Relaxed structures: Cu6Sn5 with Zn on 5 of 12 Cu sites and Sb on 1 of 10 Sn sites

The cell and atoms relaxed within their starting symmetry. The learned potential PET-MAD chose the sites of any additives.

The crystal (Cu7SbSn9Zn5), relaxed in r2SCAN:
22
Lattice="6.7049 -0.1059 -0.03 2.5358 6.2001 -0.0409 1.2186 0.786 10.0257" pbc="T T T"
Cu 6.699 -0.093 -0.016
Sn 4.842 4.688 0.171
Zn 1.926 1.33 1.055
Sb 8.221 4.02 1.433
Cu 3.824 2.812 2.046
Sn 6.103 1.315 2.437
Cu 3.629 5.455 2.521
Zn 5.83 4.104 2.927
Sn 3.164 0.68 3.61
Cu 7.921 5.284 3.838
Sn 3.418 3.743 4.68
Zn 3.144 6.585 4.969
Sn 7.043 3.13 5.303
Cu 2.527 1.587 6.107
Sn 7.29 6.194 6.336
Zn 4.622 2.766 7.038
Cu 6.837 1.419 7.437
Sn 4.342 5.572 7.536
Cu 6.637 4.072 7.9
Sn 2.261 2.868 8.52
Zn 8.536 5.546 8.883
Sn 5.628 2.213 9.758
